Relaxed point defects in YRuO3 (Pnma)

Each is one defect in a periodic cell, named by the atoms that it adds and removes. Nearby atoms may have rearranged, and its site needn't be the most stable one. Unless it was free, the lattice is the bulk crystal's, which may come from another functional.

One interstitial H atom (HO48Ru16Y16, net moment 1 μB), relaxed in r2SCAN with the lattice free:
81
Lattice="-0.0501 -0.0032 -10.354 5.871 -7.4982 -5.1508 -11.7097 -0.0074 20.6509" pbc="T T T"
O 4.729 -7.052 -13.817
Y 3.364 -5.641 -10.175
O 0.316 -1.878 -9.671
O 1.786 -4.195 -9.42
O 4.782 -7.045 -8.64
Ru 2.944 -7.476 -7.798
Ru 2.898 -3.755 -7.735
Y -0.509 -1.878 -7.593
O 2.557 -5.623 -7.075
O 1.075 -3.294 -6.817
O -1.865 -0.443 -6.113
Ru -0.036 -3.764 -5.177
Y 3.398 -5.635 -5.03
O 0.257 -1.882 -4.423
O 1.825 -7.072 -4.272
O 1.816 -4.19 -4.245
H -1.741 -1.993 -4.1
O -1.134 -7.092 -3.52
O -1.134 -4.271 -3.538
O -2.504 -1.926 -3.477
Y 0.46 -5.66 -2.774
Ru 2.937 -7.492 -2.594
Y -0.416 -1.807 -2.239
O 2.585 -5.624 -1.911
O 1.124 -3.3 -1.643
O -1.831 -3.298 -0.977
O -1.808 -0.428 -0.892
O -0.374 -5.622 -0.696
Y -3.421 -1.852 -0.204
Ru -0.043 -7.5 -0.029
Ru -0.004 -3.758 0
Y -2.486 -5.641 0.16
O 1.831 -7.086 0.831
O -4.048 -4.181 0.887
O -1.106 -7.074 1.651
O -1.095 -4.206 1.665
O -2.576 -1.873 1.883
Y 0.519 -5.676 2.391
Ru -2.932 -7.496 2.575
Ru -2.934 -3.746 2.559
Y -6.416 -1.876 2.692
O -3.291 -5.617 3.233
O -4.82 -0.424 3.419
O -4.805 -3.309 3.451
O -1.836 -3.293 4.246
O -7.77 -0.429 4.24
O -6.222 -5.627 4.477
O -0.327 -5.627 4.469
Y -3.532 -1.824 4.802
Ru -5.866 -7.486 5.185
Ru -5.893 -3.757 5.15
Y -2.449 -5.639 5.309
O -5.544 -1.876 5.8
O -4.024 -7.064 6.095
O -4.04 -4.211 6.065
O -6.979 -4.189 6.813
O -8.468 -1.881 7.056
Y -5.396 -5.619 7.569
Ru -8.817 -3.764 7.72
Ru -2.89 -3.802 7.711
Ru -2.934 -7.494 7.767
Y -6.332 -1.88 7.892
O -3.296 -5.61 8.45
O -4.733 -3.301 8.645
O -4.743 -0.432 8.624
O -10.594 -0.439 8.693
O -7.693 -3.325 9.384
O -7.689 -0.439 9.388
O -6.21 -5.627 9.649
Y -9.261 -1.894 10.168
Ru -5.865 -7.497 10.338
Ru -5.849 -3.753 10.311
Ru -5.847 -0.004 10.302
O -5.499 -1.878 10.982
O -4.029 -7.062 11.275
O -6.966 -4.178 11.982
O -8.476 -1.875 12.245
Y -5.366 -5.588 12.74
O -10.638 -0.454 13.827
O -7.685 -3.304 14.584
Y -9.294 -1.889 15.35
